Relaxed structures: P63/mmc Ti2AlN(0001) on P63/mmc Ti3Al(0001)

4 cells of Ti2AlN(0001) on 1 of Ti3Al(0001), with [1-210] along [11-20]; the film is strained by −3.5% and −3.5% in the plane and +2.1% along its normal. The learned potential PET-MAD placed the film on the substrate, for up to three pairs of terminations. DFT then relaxed up to 6 Å on each side of the interface, with the rest of the substrate held and the rest of the film rigid, and the same atoms of each slab alone.

The interface (13 Al, 8 N and 31 Ti atoms), relaxed in r2SCAN+rVV10:
52
Lattice="5.7405 0 0 -2.8702 4.9714 0 0 0 38.4" pbc="T T F"
Al -0.004 3.312 7.629
Ti 1.517 0.874 7.735
Ti 4.214 0.877 7.729
Ti 2.867 3.208 7.732
Ti 0.002 1.684 9.958
Al 2.871 1.658 10.014
Ti -1.413 4.133 9.96
Ti 1.416 4.131 9.957
Ti 1.465 0.846 12.299
Ti 4.276 0.846 12.299
Al 0 3.314 12.299
Ti 2.87 3.28 12.299
Ti 0.001 1.698 14.591
Al 2.872 1.655 14.584
Ti -1.398 4.121 14.593
Ti 1.4 4.121 14.592
Ti 1.476 0.849 16.902
Ti 4.271 0.846 16.905
Al 0.002 3.311 16.94
Ti 2.871 3.266 16.903
Ti 0.004 1.662 19.247
Ti -1.423 4.132 19.247
Ti 1.43 4.132 19.247
Ti 2.874 1.652 19.3
N -1.432 2.481 20.487
N 1.438 2.481 20.485
N -2.868 4.967 20.454
N 0.002 4.966 20.487
Ti 1.43 0.821 21.672
Ti 4.311 0.822 21.671
Ti 0 3.311 21.669
Ti 2.871 3.317 21.672
Al 0.003 1.652 23.935
Al 2.873 1.652 23.935
Al -1.432 4.138 23.935
Al 1.438 4.138 23.935
Ti 1.438 0.823 26.174
Ti 4.308 0.823 26.174
Ti 0.003 3.308 26.174
Ti 2.873 3.308 26.174
N 1.437 2.48 27.373
N 4.308 2.48 27.373
N 0.002 4.966 27.373
N 2.872 4.966 27.373
Ti 0.004 1.652 28.572
Ti 2.874 1.652 28.572
Ti -1.431 4.138 28.572
Ti 1.439 4.138 28.572
Al 1.441 0.822 30.826
Al 4.312 0.822 30.826
Al 0.006 3.307 30.826
Al 2.877 3.307 30.826

The strained slab of P63/mmc Ti2AlN(0001) alone (8 Al, 8 N and 16 Ti atoms), relaxed in r2SCAN+rVV10:
32
Lattice="5.7405 0 0 -2.8702 4.9714 0 0 0 25.6" pbc="T T F"
Ti 0.003 1.647 7.033
Ti 2.873 1.647 7.033
Ti -1.432 4.133 7.033
Ti 1.438 4.133 7.033
N 1.439 2.475 8.208
N 4.309 2.475 8.208
N 0.004 4.961 8.208
N 2.874 4.961 8.208
Ti 1.439 0.818 9.406
Ti 4.31 0.818 9.406
Ti 0.004 3.303 9.406
Ti 2.875 3.303 9.406
Al 0.005 1.646 11.679
Al 2.875 1.646 11.679
Al -1.43 4.132 11.679
Al 1.44 4.132 11.679
Ti 1.44 0.816 13.919
Ti 4.311 0.816 13.919
Ti 0.005 3.302 13.919
Ti 2.876 3.302 13.919
N 1.44 2.474 15.117
N 4.31 2.474 15.117
N 0.005 4.96 15.117
N 2.875 4.96 15.117
Ti 0.007 1.645 16.317
Ti 2.877 1.645 16.317
Ti -1.428 4.131 16.317
Ti 1.442 4.131 16.317
Al 1.444 0.815 18.57
Al 4.314 0.815 18.57
Al 0.009 3.301 18.57
Al 2.879 3.301 18.57

The interface (13 Al, 8 N and 31 Ti atoms), relaxed in r2SCAN+rVV10:
52
Lattice="5.7405 0 0 -2.8702 4.9714 0 0 0 38.4" pbc="T T F"
Al -0.004 3.312 7.689
Ti 1.517 0.874 7.796
Ti 4.214 0.877 7.789
Ti 2.867 3.208 7.792
Ti 0.002 1.684 10.018
Ti -1.413 4.133 10.02
Ti 1.416 4.131 10.017
Al 2.871 1.658 10.074
Ti 1.465 0.846 12.359
Ti 4.276 0.846 12.359
Al 0 3.314 12.359
Ti 2.87 3.28 12.359
Al 2.871 1.656 14.642
Ti -0.002 1.692 14.679
Ti -1.404 4.123 14.682
Ti 1.403 4.125 14.68
Ti 1.463 0.839 16.921
Ti 4.276 0.843 16.922
Ti 2.873 3.281 16.921
Al 0.001 3.312 16.982
Al 2.871 0.013 19.23
Al 1.452 2.472 19.228
Al 4.292 2.473 19.23
Al 2.871 4.967 19.233
Ti 1.441 0.822 21.496
Ti 4.309 0.822 21.495
Ti 0.006 3.307 21.485
Ti 2.876 3.306 21.496
N 0.003 1.652 22.687
N 2.873 1.651 22.696
N -1.432 4.136 22.687
N 1.437 4.137 22.687
Ti 1.435 2.482 23.892
Ti 4.307 2.482 23.892
Ti 0 4.965 23.892
Ti 2.87 4.967 23.889
Al 1.436 0.824 26.155
Al 4.306 0.824 26.155
Al 0.001 3.309 26.155
Al 2.871 3.309 26.155
Ti -1.432 2.479 28.403
Ti 1.438 2.479 28.403
Ti -2.867 4.965 28.403
Ti 0.003 4.965 28.403
N 0.002 1.652 29.601
N 2.872 1.652 29.601
N -1.433 4.138 29.601
N 1.437 4.138 29.601
Ti 1.437 0.821 30.801
Ti 4.308 0.821 30.801
Ti 0.002 3.306 30.801
Ti 2.872 3.306 30.801

The strained slab of P63/mmc Ti2AlN(0001) alone (8 Al, 8 N and 16 Ti atoms), relaxed in r2SCAN+rVV10:
32
Lattice="5.7405 0 0 -2.8702 4.9714 0 0 0 25.6" pbc="T T F"
Al 1.439 2.477 7.004
Al 4.309 2.477 7.004
Al 0.004 4.963 7.004
Al 2.874 4.963 7.004
Ti 1.446 0.815 9.26
Ti 4.316 0.815 9.26
Ti 0.011 3.3 9.26
Ti 2.881 3.301 9.26
N 0.004 1.647 10.475
N 2.875 1.647 10.474
N -1.431 4.133 10.474
N 1.44 4.133 10.474
Ti 1.434 2.479 11.67
Ti 4.304 2.479 11.67
Ti -0.001 4.964 11.67
Ti 2.869 4.964 11.67
Al 1.436 0.82 13.922
Al 4.306 0.82 13.922
Al 0.001 3.305 13.922
Al 2.871 3.305 13.922
Ti 1.438 2.475 16.17
Ti 4.309 2.475 16.17
Ti 0.003 4.961 16.17
Ti 2.874 4.961 16.17
N 0.002 1.648 17.368
N 2.872 1.648 17.368
N -1.433 4.134 17.368
N 1.437 4.134 17.368
Ti 1.437 0.817 18.569
Ti 4.308 0.817 18.569
Ti 0.002 3.303 18.569
Ti 2.872 3.303 18.569
